Relaxed point defects in SrBi2O4 (C2/m)

Each is one defect in a periodic cell, named by the atoms that it adds and removes. Nearby atoms may have rearranged, and its site needn't be the most stable one. Unless it was free, the lattice is the bulk crystal's, which may come from another functional.

As in place of one Bi atom (AsBi15O32Sr8, charge +2), relaxed in HSE06:
56
Lattice="0.4813 -8.6559 -5.9718 -0.4813 -8.6559 5.9718 -9.1273 -2.164 -6.1495" pbc="T T T"
Sr -3.911 -8.603 -7.642
Bi -7 -6.274 -7.517
O -5.239 -10.823 -6.942
O -5.123 -6.543 -6.897
O -7.582 -12.315 -6.655
O -7.598 -9.337 -6.679
O -7.234 -4.342 -6.614
As -6.81 -10.819 -6.382
O -1.557 -10.817 -5.571
O -7.706 -15.015 -5.359
O -7.732 -6.624 -5.376
O -3.553 -13.048 -5.128
O -3.542 -8.598 -5.134
O -7.493 -2.166 -5.141
Bi -1.516 -8.605 -4.925
O -6.81 -10.802 -4.652
Bi -7.806 -17.298 -4.539
Sr -4.703 -15.207 -4.516
Bi -7.962 -13.115 -4.508
Sr -4.245 -10.82 -4.529
Bi -7.954 -8.529 -4.516
Sr -4.677 -6.432 -4.513
Bi -7.812 -4.345 -4.547
O -5.999 -17.208 -3.637
O -6.008 -4.44 -3.647
O -6.376 -13.557 -3.237
O -6.382 -8.072 -3.245
O -3.151 -15.144 -2.572
O -3.131 -6.522 -2.567
O -3.086 -10.811 -2.489
O -3.286 -2.152 -2.52
Bi -1.323 -15.131 -1.696
Bi -1.215 -10.811 -1.666
Bi -1.285 -6.512 -1.696
Sr -4.382 -4.391 -1.673
Bi -1.446 -2.174 -1.659
Sr -4.36 -12.989 -1.622
Sr -4.352 -8.643 -1.624
Bi -7.478 -6.71 -1.537
Bi -7.59 -10.819 -1.316
O -1.676 -17.302 -1.075
O -1.651 -12.982 -1.09
O -5.602 -10.822 -1.089
O -1.656 -8.661 -1.087
O -1.741 -4.341 -1.087
O -5.597 -6.441 -0.933
O -7.689 -8.641 -0.629
O -1.785 -15.14 0.385
O -1.585 -10.827 0.438
O -1.709 -6.497 0.407
O -3.97 -12.926 0.8
O -3.957 -8.7 0.8
Bi -1.966 -12.987 1.042
Bi -1.957 -8.662 1.04
Bi -2.004 -4.37 1.036
Sr -5.226 -10.818 1.414

As in place of one Bi atom (AsBi15O32Sr8, charge +1, atomic moments summing to 0.8 μB), loosely relaxed in HSE06:
56
Lattice="0.4813 -8.6559 -5.9718 -0.4813 -8.6559 5.9718 -9.1273 -2.164 -6.1495" pbc="T T T"
Sr -3.978 -8.65 -7.618
Bi -7.134 -15.187 -7.253
Bi -7.144 -6.459 -7.25
O -5.369 -10.823 -6.896
O -5.171 -6.517 -6.939
As -7.051 -10.82 -6.686
O -7.407 -12.702 -6.571
O -7.401 -8.932 -6.568
O -7.343 -4.362 -6.602
O -1.252 -10.817 -5.589
O -7.561 -15.076 -5.165
O -3.518 -12.941 -5.177
O -3.523 -8.704 -5.175
O -7.577 -6.562 -5.164
O -7.473 -2.165 -5.118
O -7.306 -10.819 -4.921
Bi -1.518 -8.667 -4.94
Bi -7.793 -17.327 -4.495
Sr -4.678 -15.15 -4.52
Sr -4.664 -6.486 -4.524
Bi -7.794 -4.315 -4.492
Bi -7.842 -13.025 -4.436
Sr -4.654 -10.825 -4.421
Bi -7.841 -8.614 -4.434
O -5.953 -17.256 -3.668
O -5.945 -4.389 -3.676
O -6.017 -13.084 -3.55
O -6.019 -8.549 -3.549
O -3.186 -15.142 -2.545
O -3.128 -10.821 -2.534
O -3.17 -6.498 -2.549
O -3.3 -2.164 -2.466
Bi -1.336 -15.166 -1.707
Bi -1.269 -10.806 -1.693
Bi -1.315 -6.487 -1.707
Bi -1.399 -2.165 -1.724
Sr -4.383 -13.003 -1.627
Sr -4.383 -8.635 -1.627
Sr -4.447 -4.344 -1.648
Bi -7.608 -10.826 -1.279
O -1.684 -17.319 -1.101
O -1.59 -12.988 -1.098
O -1.635 -8.649 -1.103
O -1.677 -4.322 -1.103
O -5.619 -10.824 -1.037
O -5.643 -6.47 -0.966
O -7.814 -8.627 -0.629
O -1.792 -15.157 0.378
O -1.692 -10.816 0.401
O -1.763 -6.48 0.383
O -3.941 -12.96 0.793
O -3.947 -8.672 0.804
Bi -1.94 -12.994 1.024
Bi -1.948 -8.644 1.024
Bi -1.993 -4.315 1.029
Sr -5.174 -10.825 1.421

As in place of one Bi atom (AsBi15O32Sr8), loosely relaxed in HSE06:
56
Lattice="0.4813 -8.6559 -5.9718 -0.4813 -8.6559 5.9718 -9.1273 -2.164 -6.1495" pbc="T T T"
Sr -4.023 -8.658 -7.609
Bi -7.142 -15.136 -7.196
Bi -7.15 -6.518 -7.193
As -7.09 -10.863 -6.93
O -5.371 -10.838 -6.928
O -5.156 -6.471 -6.944
O -7.395 -4.335 -6.556
O -7.239 -12.9 -6.537
O -7.241 -8.722 -6.542
O -1.289 -10.816 -5.588
O -3.516 -12.963 -5.186
O -3.523 -8.678 -5.187
O -7.514 -15.126 -5.081
O -7.41 -10.824 -5.133
O -7.525 -6.503 -5.076
O -7.457 -2.16 -5.075
Bi -1.525 -8.66 -4.94
Bi -7.804 -17.329 -4.452
Sr -4.704 -15.152 -4.509
Bi -7.8 -13 -4.473
Sr -4.709 -10.821 -4.479
Bi -7.798 -8.641 -4.492
Sr -4.698 -6.483 -4.512
Bi -7.804 -4.31 -4.453
O -5.945 -17.271 -3.653
O -5.939 -4.368 -3.657
O -5.975 -12.985 -3.575
O -5.979 -8.65 -3.578
O -3.171 -15.149 -2.554
O -3.128 -10.821 -2.565
O -3.153 -6.489 -2.564
O -3.272 -2.164 -2.472
Bi -1.323 -15.16 -1.708
Bi -1.286 -10.797 -1.695
Bi -1.311 -6.498 -1.7
Bi -1.38 -2.167 -1.713
Sr -4.4 -12.986 -1.641
Sr -4.405 -8.655 -1.638
Sr -4.48 -4.336 -1.641
Bi -7.62 -10.825 -1.239
O -1.66 -17.315 -1.094
O -1.608 -12.98 -1.096
O -1.681 -8.65 -1.096
O -1.656 -4.328 -1.093
O -5.623 -10.824 -0.994
O -5.63 -6.511 -0.974
O -7.862 -8.646 -0.583
O -1.795 -15.15 0.377
O -1.727 -10.813 0.397
O -1.773 -6.484 0.388
O -3.953 -12.965 0.79
O -3.967 -8.666 0.804
Bi -1.956 -12.991 1.03
Bi -1.972 -8.646 1.036
Bi -1.997 -4.318 1.034
Sr -5.194 -10.822 1.452

As in place of one Bi atom (AsBi15O32Sr8, charge -1, atomic moments summing to 0.6 μB), loosely relaxed in HSE06:
56
Lattice="0.4813 -8.6559 -5.9718 -0.4813 -8.6559 5.9718 -9.1273 -2.164 -6.1495" pbc="T T T"
Sr -4.248 -8.732 -7.477
Bi -7.073 -15.215 -7.264
As -7.111 -11.166 -7.237
Bi -7.169 -6.493 -7.138
O -5.409 -11.006 -6.937
O -5.152 -6.408 -6.902
O -7.39 -4.26 -6.584
O -7.364 -12.83 -6.51
O -6.992 -8.588 -6.462
O -1.305 -10.811 -5.565
O -3.508 -12.948 -5.212
O -7.464 -15.12 -5.149
O -3.652 -8.738 -5.064
O -7.647 -6.386 -5.062
O -7.369 -2.083 -5.098
Bi -1.639 -8.681 -4.882
Bi -7.764 -17.284 -4.478
Sr -4.676 -15.173 -4.526
Sr -4.81 -10.938 -4.46
Bi -7.79 -8.713 -4.517
Sr -4.78 -6.455 -4.498
Bi -7.802 -4.219 -4.454
Bi -7.765 -12.956 -4.355
O -7.3 -10.839 -4.344
O -5.915 -4.35 -3.671
O -5.909 -17.257 -3.645
O -5.9 -13.158 -3.56
O -6.137 -8.337 -3.362
O -3.148 -15.074 -2.59
O -3.082 -10.869 -2.597
O -3.09 -6.495 -2.635
O -3.327 -2.162 -2.464
Bi -1.349 -15.214 -1.668
Bi -1.25 -10.84 -1.695
Sr -4.368 -8.651 -1.691
Bi -1.28 -6.483 -1.699
Sr -4.422 -4.35 -1.662
Bi -1.434 -2.117 -1.697
Sr -4.383 -13.017 -1.617
Bi -7.617 -10.801 -1.306
O -1.878 -17.318 -1.052
O -1.53 -13.02 -1.068
O -5.603 -10.818 -1.103
O -1.641 -8.661 -1.138
O -1.645 -4.305 -1.102
O -5.562 -6.481 -0.975
O -7.815 -8.611 -0.618
O -1.847 -6.487 0.349
O -1.854 -15.17 0.414
O -1.718 -10.825 0.388
O -3.922 -12.936 0.811
O -3.944 -8.707 0.75
Bi -1.925 -13.003 1.049
Bi -1.948 -8.655 0.994
Bi -1.994 -4.318 1.039
Sr -5.203 -10.809 1.4

As in place of one Bi atom (AsBi15O32Sr8, charge -2), loosely relaxed in HSE06:
56
Lattice="0.4813 -8.6559 -5.9718 -0.4813 -8.6559 5.9718 -9.1273 -2.164 -6.1495" pbc="T T T"
Sr -4.353 -8.795 -7.447
Bi -7.088 -6.422 -7.216
Bi -7.196 -15.131 -7.116
As -7.226 -11.016 -6.935
O -5.067 -6.347 -6.936
O -5.457 -11.032 -6.795
O -6.848 -8.508 -6.779
O -7.392 -4.216 -6.609
O -7.499 -12.759 -6.275
O -1.257 -10.8 -5.603
O -3.505 -12.914 -5.208
O -3.583 -8.748 -5.09
O -7.571 -6.419 -5.15
O -7.481 -15.149 -5.029
O -7.326 -2.108 -4.985
Bi -1.588 -8.675 -4.93
Bi -7.719 -8.986 -4.823
Sr -4.641 -15.184 -4.54
Sr -4.809 -6.483 -4.534
Bi -7.781 -4.257 -4.483
Bi -7.727 -17.361 -4.394
Sr -4.861 -10.93 -4.368
Bi -7.806 -13.059 -4.138
O -5.83 -17.268 -3.687
O -7.473 -10.978 -3.694
O -6.01 -8.615 -3.702
O -5.9 -4.364 -3.691
O -5.859 -13.229 -3.556
O -3.026 -14.985 -2.684
O -3.054 -10.852 -2.589
O -3.159 -6.491 -2.639
O -3.38 -2.148 -2.453
Bi -1.276 -15.193 -1.692
Bi -1.216 -10.792 -1.693
Sr -4.448 -8.644 -1.739
Bi -1.34 -6.459 -1.744
Bi -1.468 -2.111 -1.739
Sr -4.33 -12.995 -1.645
Sr -4.508 -4.308 -1.646
Bi -7.674 -10.763 -1.336
O -1.644 -8.638 -1.161
O -1.849 -17.295 -1.106
O -1.45 -12.994 -1.071
O -5.64 -10.797 -1.138
O -1.684 -4.293 -1.141
O -5.655 -6.466 -1.007
O -7.821 -8.559 -0.557
O -1.924 -6.466 0.299
O -1.81 -15.153 0.387
O -1.715 -10.803 0.384
O -3.944 -8.711 0.689
O -3.891 -12.926 0.781
Bi -1.898 -12.992 1.026
Bi -1.959 -8.629 0.962
Bi -1.994 -4.313 1.013
Sr -5.204 -10.812 1.357

In in place of one Sr atom (Bi16InO32Sr7, charge +1), loosely relaxed in r2SCAN+rVV10:
56
Lattice="0.4813 -8.6559 -5.9718 -0.4813 -8.6559 5.9718 -9.1273 -2.164 -6.1495" pbc="T T T"
Sr -3.92 -8.705 -7.649
Bi -7.113 -15.166 -7.175
Bi -7.119 -10.826 -7.22
Bi -7.116 -6.477 -7.199
O -5.09 -6.509 -7.057
O -5.123 -10.813 -6.914
O -7.288 -8.639 -6.553
O -7.339 -4.308 -6.571
O -7.23 -12.999 -6.532
O -1.37 -10.824 -5.599
O -8.081 -2.161 -5.284
O -3.548 -12.96 -5.188
O -3.554 -8.666 -5.192
O -7.583 -10.812 -5.086
O -7.306 -15.189 -5.003
O -7.294 -6.448 -5.023
Bi -1.537 -8.648 -4.915
Sr -4.654 -15.102 -4.565
Sr -4.66 -6.538 -4.575
Bi -7.763 -17.401 -4.464
Sr -4.715 -10.81 -4.516
Bi -7.796 -8.635 -4.464
Bi -7.782 -4.247 -4.484
Bi -7.775 -12.992 -4.45
O -5.877 -17.828 -3.717
O -5.888 -3.817 -3.737
O -5.951 -12.902 -3.512
O -5.982 -8.733 -3.515
O -3.211 -2.184 -2.711
O -3.127 -15.109 -2.641
O -3.147 -6.507 -2.647
O -3.207 -10.823 -2.497
Bi -1.331 -15.136 -1.665
Bi -1.311 -10.821 -1.696
Bi -1.348 -6.517 -1.677
Sr -4.42 -4.28 -1.683
Bi -1.356 -2.158 -1.709
Sr -4.394 -12.962 -1.593
Sr -4.408 -8.68 -1.588
Bi -7.615 -10.816 -1.274
O -1.718 -17.313 -1.111
O -1.694 -8.682 -1.056
O -5.569 -6.48 -1.07
O -1.669 -4.33 -1.105
O -1.676 -12.966 -1.047
O -5.657 -10.836 -0.638
O -7.745 -8.678 -0.564
O -1.946 -15.121 0.402
O -1.601 -10.819 0.447
O -2.027 -6.521 0.371
O -4.007 -12.765 0.887
O -4.011 -8.899 0.889
Bi -2.027 -4.348 1.045
Bi -1.973 -12.949 1.102
Bi -1.974 -8.688 1.093
In -5.047 -10.826 1.456

In in place of one Sr atom (Bi16InO32Sr7, charge -1), loosely relaxed in r2SCAN+rVV10:
56
Lattice="0.4813 -8.6559 -5.9718 -0.4813 -8.6559 5.9718 -9.1273 -2.164 -6.1495" pbc="T T T"
Sr -3.836 -8.732 -7.747
Bi -6.96 -15.006 -7.436
Bi -7.002 -10.805 -7.362
Bi -6.993 -6.6 -7.387
O -5.014 -10.822 -6.986
O -5.021 -6.562 -6.925
O -7.285 -12.935 -6.659
O -7.28 -8.683 -6.624
O -6.967 -4.343 -6.494
O -1.163 -10.832 -5.488
O -7.59 -15.054 -5.254
O -3.491 -12.928 -5.235
O -7.382 -10.814 -5.187
O -3.479 -8.732 -5.244
O -7.66 -6.567 -5.236
O -7.914 -2.15 -5.164
Bi -1.479 -8.644 -4.877
Bi -7.868 -17.162 -4.591
Bi -7.819 -12.949 -4.56
Sr -4.753 -15.058 -4.501
Sr -4.721 -10.82 -4.535
Bi -7.824 -8.691 -4.534
Sr -4.704 -6.599 -4.517
Bi -7.833 -4.449 -4.55
O -5.991 -12.999 -3.583
O -5.99 -8.625 -3.582
O -6.313 -16.783 -3.258
O -6.281 -4.932 -3.223
O -3.065 -15.174 -2.645
O -3.074 -6.488 -2.63
O -2.856 -2.163 -2.607
O -3.212 -10.812 -2.539
Sr -4.307 -4.261 -1.777
Bi -1.302 -15.077 -1.609
Bi -1.372 -10.829 -1.636
Bi -1.289 -6.563 -1.625
Bi -1.092 -2.172 -1.588
Sr -4.507 -12.966 -1.525
Sr -4.483 -8.665 -1.533
Bi -7.601 -10.809 -1.185
O -1.512 -17.29 -1.039
O -1.834 -12.955 -1.002
O -1.786 -8.693 -0.993
O -1.53 -4.363 -1.041
O -5.573 -10.808 -0.884
O -5.488 -6.432 -0.937
O -7.497 -8.641 -0.572
O -1.914 -15.12 0.445
O -1.865 -6.528 0.448
O -1.782 -10.823 0.485
O -4.126 -12.933 0.965
O -4.118 -8.71 0.961
Bi -1.98 -4.359 1.09
Bi -2.095 -12.953 1.179
Bi -2.09 -8.689 1.184
In -5.255 -10.821 1.443

In in place of one Sr atom (Bi16InO32Sr7, atomic moments summing to 0.7 μB), loosely relaxed in r2SCAN+rVV10:
56
Lattice="0.4813 -8.6559 -5.9718 -0.4813 -8.6559 5.9718 -9.1273 -2.164 -6.1495" pbc="T T T"
Sr -3.883 -8.687 -7.694
Bi -7.004 -15.057 -7.353
Bi -7.038 -10.82 -7.33
Bi -7.021 -6.56 -7.326
O -5.038 -10.826 -7.019
O -5.03 -6.516 -6.938
O -7.278 -12.956 -6.61
O -7.267 -8.683 -6.602
O -7.1 -4.356 -6.523
O -1.344 -10.82 -5.557
O -7.553 -15.085 -5.191
O -3.551 -12.954 -5.2
O -7.401 -10.821 -5.155
O -3.547 -8.696 -5.209
O -7.555 -6.556 -5.181
O -7.602 -2.169 -5.043
Bi -1.552 -8.644 -4.879
Sr -4.735 -10.821 -4.552
Bi -7.846 -17.224 -4.54
Sr -4.768 -15.092 -4.502
Bi -7.812 -12.957 -4.519
Bi -7.816 -8.689 -4.517
Sr -4.761 -6.553 -4.51
Bi -7.859 -4.418 -4.522
O -5.99 -12.991 -3.543
O -5.995 -8.65 -3.547
O -6.211 -16.94 -3.333
O -6.25 -4.759 -3.279
O -3.068 -15.158 -2.662
O -2.988 -2.13 -2.721
O -3.174 -10.809 -2.574
O -3.094 -6.52 -2.648
Sr -4.361 -4.301 -1.727
Bi -1.303 -15.113 -1.627
Sr -4.423 -12.995 -1.581
Bi -1.346 -10.822 -1.642
Sr -4.421 -8.642 -1.589
Bi -1.305 -6.524 -1.646
Bi -1.215 -2.163 -1.636
Bi -7.513 -10.819 -1.14
O -1.634 -4.34 -1.074
O -1.573 -17.297 -1.048
O -1.763 -12.963 -1.016
O -1.72 -8.676 -1.01
O -5.505 -6.462 -0.953
O -5.484 -10.825 -0.785
O -7.562 -8.64 -0.565
O -1.999 -15.124 0.409
O -1.938 -6.512 0.412
O -1.858 -10.818 0.462
O -4.076 -8.769 0.932
O -4.087 -12.861 0.959
Bi -2.035 -12.978 1.14
Bi -2.031 -8.659 1.144
Bi -2.037 -4.34 1.078
In -4.897 -10.809 1.377

In in place of one Sr atom (Bi16InO32Sr7, charge +1), relaxed in HSE06:
56
Lattice="0.4813 -8.6559 -5.9718 -0.4813 -8.6559 5.9718 -9.1273 -2.164 -6.1495" pbc="T T T"
O -7.583 -10.818 -11.212
Sr -3.951 -8.709 -7.65
Bi -7.155 -10.826 -7.154
Bi -7.135 -15.163 -7.118
Bi -7.141 -6.482 -7.14
O -5.128 -6.512 -7.032
O -5.167 -10.815 -6.889
O -7.277 -13 -6.494
O -7.334 -8.642 -6.51
O -7.358 -4.311 -6.539
O -1.337 -10.823 -5.65
O -3.504 -12.955 -5.214
O -3.52 -8.669 -5.219
O -7.299 -15.194 -4.966
O -7.59 -10.815 -5.04
Bi -1.512 -8.653 -4.975
O -7.291 -6.448 -4.985
Sr -4.627 -15.083 -4.568
Sr -4.638 -6.557 -4.577
Sr -4.683 -10.811 -4.513
Bi -7.755 -4.242 -4.459
Bi -7.734 -17.408 -4.438
Bi -7.759 -12.995 -4.415
Bi -7.774 -8.637 -4.423
O -5.865 -3.817 -3.761
O -5.85 -17.831 -3.741
O -5.922 -12.898 -3.544
O -5.951 -8.739 -3.535
O -3.248 -2.18 -2.695
O -3.164 -15.113 -2.615
O -3.187 -6.506 -2.62
O -3.231 -10.819 -2.466
Bi -1.381 -2.158 -1.755
Bi -1.357 -15.135 -1.698
Bi -1.333 -10.819 -1.722
Bi -1.374 -6.515 -1.717
Sr -4.45 -4.277 -1.685
Sr -4.419 -12.963 -1.597
Sr -4.432 -8.679 -1.586
O -1.712 -17.312 -1.151
Bi -7.632 -10.817 -1.213
O -1.669 -4.328 -1.153
O -1.674 -12.963 -1.082
O -1.689 -8.679 -1.09
O -5.604 -6.477 -1.043
O -5.68 -10.836 -0.599
O -7.778 -8.678 -0.536
O -1.978 -6.517 0.338
O -1.911 -15.121 0.368
O -1.563 -10.818 0.412
O -3.972 -12.75 0.866
O -3.975 -8.911 0.869
Bi -1.952 -12.943 1.046
Bi -1.952 -8.693 1.04
Bi -1.993 -4.341 0.979
In -5.033 -10.826 1.458

In in place of one Sr atom (Bi16InO32Sr7, atomic moments summing to 0.6 μB), loosely relaxed in HSE06:
56
Lattice="0.4813 -8.6559 -5.9718 -0.4813 -8.6559 5.9718 -9.1273 -2.164 -6.1495" pbc="T T T"
Sr -3.926 -8.703 -7.654
Bi -7.142 -10.829 -7.156
Bi -7.146 -15.157 -7.115
Bi -7.151 -6.484 -7.127
O -5.133 -6.517 -7.013
O -5.148 -10.82 -6.894
O -7.309 -12.999 -6.494
O -7.355 -8.645 -6.5
O -7.392 -4.315 -6.538
O -1.292 -10.821 -5.691
O -3.487 -12.963 -5.207
O -3.509 -8.678 -5.214
O -8.026 -2.165 -5.224
O -7.306 -15.193 -4.964
O -7.542 -10.818 -5.029
Bi -1.483 -8.673 -4.993
O -7.294 -6.454 -4.972
Sr -4.643 -15.071 -4.555
Sr -4.644 -6.578 -4.566
Sr -4.689 -10.817 -4.513
Bi -7.762 -17.402 -4.431
Bi -7.778 -12.988 -4.398
Bi -7.783 -8.647 -4.406
Bi -7.768 -4.24 -4.443
O -5.867 -17.821 -3.733
O -5.874 -3.803 -3.736
O -5.928 -12.915 -3.525
O -5.948 -8.73 -3.52
O -3.278 -2.166 -2.722
O -3.206 -15.122 -2.589
O -3.213 -6.512 -2.595
O -3.28 -10.817 -2.465
Bi -1.346 -10.817 -1.788
Bi -1.362 -2.146 -1.839
Bi -1.358 -15.13 -1.732
Bi -1.363 -6.523 -1.743
Sr -4.41 -4.284 -1.687
Sr -4.403 -12.97 -1.578
Sr -4.408 -8.676 -1.569
O -1.705 -17.31 -1.183
Bi -7.632 -10.818 -1.21
O -1.67 -4.334 -1.191
O -1.706 -12.965 -1.111
O -1.702 -8.685 -1.118
O -5.61 -6.472 -1.031
O -5.679 -10.828 -0.574
O -7.843 -8.675 -0.546
O -1.885 -6.512 0.341
O -1.849 -15.123 0.36
O -1.538 -10.823 0.375
O -3.977 -12.761 0.886
O -3.974 -8.904 0.889
Bi -1.94 -12.935 1.033
Bi -1.931 -8.714 1.037
Bi -1.956 -4.324 0.955
In -5.036 -10.82 1.468

In in place of one Sr atom (Bi16InO32Sr7, charge -1), relaxed in HSE06:
56
Lattice="0.4813 -8.6559 -5.9718 -0.4813 -8.6559 5.9718 -9.1273 -2.164 -6.1495" pbc="T T T"
Sr -3.857 -8.735 -7.743
Bi -6.984 -15.007 -7.378
Bi -7.031 -10.806 -7.318
Bi -7.018 -6.598 -7.33
O -5.054 -10.824 -6.973
O -5.054 -6.56 -6.894
O -7.317 -12.937 -6.639
O -7.309 -8.683 -6.605
O -7.013 -4.346 -6.469
O -1.137 -10.831 -5.516
O -3.453 -12.929 -5.252
O -3.439 -8.733 -5.261
O -7.612 -15.054 -5.241
O -7.399 -10.814 -5.169
O -7.675 -6.57 -5.218
O -7.901 -2.15 -5.124
Bi -1.447 -8.645 -4.924
Bi -7.864 -17.156 -4.56
Sr -4.724 -15.056 -4.487
Bi -7.801 -12.95 -4.542
Sr -4.688 -10.819 -4.546
Bi -7.803 -8.689 -4.516
Sr -4.676 -6.602 -4.504
Bi -7.837 -4.46 -4.519
O -5.969 -12.99 -3.614
O -5.965 -8.635 -3.613
O -6.285 -16.783 -3.293
O -6.262 -4.934 -3.254
O -3.095 -15.172 -2.607
O -3.105 -6.49 -2.588
O -2.88 -2.161 -2.566
O -3.239 -10.812 -2.513
Sr -4.33 -4.259 -1.776
Bi -1.394 -10.827 -1.664
Bi -1.306 -6.558 -1.65
Bi -1.317 -15.085 -1.637
Bi -1.104 -2.168 -1.61
Sr -4.527 -12.963 -1.526
Sr -4.507 -8.667 -1.533
O -1.494 -17.287 -1.061
Bi -7.631 -10.812 -1.132
O -1.512 -4.361 -1.068
O -1.813 -12.956 -1.032
O -1.771 -8.69 -1.023
O -5.607 -10.808 -0.854
O -5.523 -6.433 -0.904
O -7.548 -8.638 -0.553
O -1.879 -15.117 0.417
O -1.756 -10.82 0.449
O -1.824 -6.528 0.42
O -4.085 -12.936 0.936
O -4.077 -8.705 0.933
Bi -1.951 -4.358 1.04
Bi -2.07 -12.949 1.123
Bi -2.065 -8.69 1.13
In -5.233 -10.824 1.446

Ti in place of one Bi atom (Bi15O32Sr8Ti, charge +1), loosely relaxed in r2SCAN+rVV10:
56
Lattice="0.4813 -8.6559 -5.9718 -0.4813 -8.6559 5.9718 -9.1273 -2.164 -6.1495" pbc="T T T"
Sr -3.806 -8.677 -7.6
Bi -7.078 -6.511 -7.457
Bi -7.087 -15.124 -7.168
Bi -7.031 -10.842 -7.205
O -5.082 -6.429 -7.055
O -5.018 -10.812 -6.928
O -7.211 -8.553 -6.611
O -7.199 -12.98 -6.538
O -1.225 -10.826 -5.422
O -7.481 -6.111 -5.37
O -7.544 -2.554 -5.336
O -7.472 -10.714 -5.055
O -3.51 -8.667 -5.138
O -7.552 -15.246 -5.027
O -3.552 -12.968 -5
Bi -1.498 -8.684 -4.824
Bi -7.814 -8.572 -4.564
Sr -4.666 -6.465 -4.566
Bi -7.817 -17.405 -4.528
Sr -4.74 -10.79 -4.452
Sr -4.744 -15.16 -4.418
Bi -7.969 -12.97 -4.415
Bi -7.86 -4.35 -4.215
O -6.012 -17.449 -3.551
O -6.027 -8.518 -3.556
O -5.956 -4.321 -3.476
O -6.19 -12.992 -3.383
O -3.062 -15.215 -2.557
O -3.111 -10.777 -2.567
O -2.733 -2.158 -2.577
O -3.149 -6.45 -2.539
O -9.237 -13.024 -2.089
Sr -4.262 -12.985 -1.684
Bi -1.241 -15.227 -1.616
Bi -1.282 -10.779 -1.639
Sr -4.376 -8.626 -1.594
Bi -1.315 -6.414 -1.616
Sr -4.336 -4.356 -1.529
Bi -7.581 -10.819 -1.435
Ti -1.38 -2.178 -1.378
O -1.552 -13.005 -1.053
O -1.573 -17.463 -0.995
O -5.594 -10.916 -1.01
O -1.619 -8.608 -1.023
O -1.656 -4.189 -0.978
O -5.572 -6.5 -0.875
O -7.713 -8.774 -0.609
O -1.771 -15.185 0.447
O -1.891 -10.808 0.413
O -1.816 -6.447 0.459
O -3.961 -12.998 0.794
O -4.015 -8.653 0.876
Bi -1.951 -12.966 1.101
Bi -1.999 -8.652 1.136
Bi -2 -4.311 1.179
Sr -5.094 -10.866 1.447

Ti in place of one Bi atom (Bi15O32Sr8Ti, charge -1), loosely relaxed in r2SCAN+rVV10:
56
Lattice="0.4813 -8.6559 -5.9718 -0.4813 -8.6559 5.9718 -9.1273 -2.164 -6.1495" pbc="T T T"
Sr -3.87 -8.587 -7.58
Bi -7.071 -15.118 -7.281
Bi -7.025 -10.873 -7.319
Bi -7.14 -6.436 -7.122
O -5.002 -10.791 -7.044
O -5.105 -6.441 -6.892
O -7.145 -12.983 -6.637
O -7.344 -8.625 -6.614
O -1.328 -10.819 -5.501
O -7.334 -10.813 -5.159
O -7.414 -15.122 -5.124
O -3.526 -12.979 -5.115
O -3.511 -8.661 -5.121
O -7.428 -6.564 -4.974
Bi -1.497 -8.693 -4.851
O -7.424 -2.074 -4.887
Sr -4.727 -15.128 -4.497
Bi -7.862 -12.966 -4.462
Sr -4.725 -10.832 -4.524
Bi -7.785 -8.726 -4.476
Bi -7.786 -4.332 -4.515
Bi -7.803 -17.236 -4.431
Sr -4.709 -6.499 -4.445
O -5.941 -8.705 -3.553
O -5.937 -17.223 -3.545
O -5.948 -4.341 -3.505
O -6.056 -12.982 -3.438
O -3.102 -10.834 -2.576
O -2.901 -2.166 -2.608
O -3.109 -15.16 -2.548
O -3.091 -6.475 -2.546
Bi -1.246 -10.824 -1.672
Bi -1.259 -15.214 -1.632
Sr -4.334 -12.979 -1.602
Sr -4.371 -8.71 -1.605
Bi -1.259 -6.434 -1.618
Sr -4.341 -4.361 -1.612
Ti -1.497 -2.168 -1.487
Bi -7.643 -10.926 -1.079
O -1.613 -17.448 -1.035
O -1.562 -13.011 -1.043
O -1.579 -8.635 -1.041
O -5.539 -6.543 -0.999
O -1.626 -4.194 -1.027
O -5.597 -10.868 -0.894
O -7.886 -8.685 -0.594
O -1.799 -15.189 0.428
O -1.825 -10.823 0.407
O -1.794 -6.452 0.447
O -3.965 -12.975 0.87
O -3.974 -8.667 0.858
Bi -1.951 -12.964 1.122
Bi -1.961 -8.683 1.119
Bi -1.987 -4.287 1.125
Sr -5.187 -10.814 1.55
O -0.411 -10.834 3.677

Ti in place of one Bi atom (Bi15O32Sr8Ti, charge -3), loosely relaxed in r2SCAN+rVV10:
56
Lattice="0.4813 -8.6559 -5.9718 -0.4813 -8.6559 5.9718 -9.1273 -2.164 -6.1495" pbc="T T T"
O -7.798 -11.683 -8.244
Sr -3.856 -8.753 -7.704
O -7.4 -8.82 -7.508
Bi -7.139 -6.469 -7.384
O -5.094 -6.561 -7.177
Ti -6.976 -10.56 -7.056
O -5.169 -10.825 -7.011
Bi -7.34 -15.173 -6.917
O -7.219 -4.396 -6.508
O -1.287 -10.875 -5.442
O -7.401 -10.78 -5.282
O -3.529 -8.719 -5.255
O -7.379 -6.678 -5.207
O -3.578 -12.993 -5.075
O -7.362 -2.297 -5.023
Bi -1.543 -8.725 -4.851
Sr -4.688 -6.53 -4.642
Bi -7.823 -12.931 -4.528
Sr -4.848 -10.781 -4.493
O -7.518 -15.314 -4.43
Sr -4.864 -15.171 -4.356
Bi -7.736 -4.322 -4.255
Bi -7.815 -17.477 -4.193
Bi -7.834 -8.193 -3.776
O -5.822 -17.492 -3.697
O -5.792 -4.469 -3.62
O -5.983 -12.852 -3.457
O -5.819 -8.635 -3.505
O -3.042 -15.153 -2.605
O -3.082 -10.78 -2.609
O -3.2 -6.511 -2.571
O -3.046 -2.231 -2.596
Sr -4.323 -12.946 -1.699
Bi -1.211 -10.76 -1.683
Bi -1.313 -6.513 -1.683
Bi -1.232 -15.195 -1.607
Sr -4.443 -4.393 -1.574
Bi -1.219 -2.242 -1.615
Sr -4.402 -8.606 -1.52
Bi -7.589 -10.976 -1.22
O -1.558 -13.015 -1.056
O -1.7 -8.656 -1.072
O -1.593 -17.371 -1.017
O -5.559 -10.812 -0.985
O -1.721 -4.368 -1.02
O -5.738 -6.486 -0.816
O -8.029 -8.684 -0.469
O -1.883 -15.18 0.445
O -1.767 -10.821 0.407
O -1.855 -6.511 0.399
O -3.942 -13.003 0.73
O -3.941 -8.665 0.93
Bi -1.943 -12.984 1.076
Bi -1.919 -8.646 1.116
Bi -2.046 -4.377 1.15
Sr -5.165 -10.903 1.449
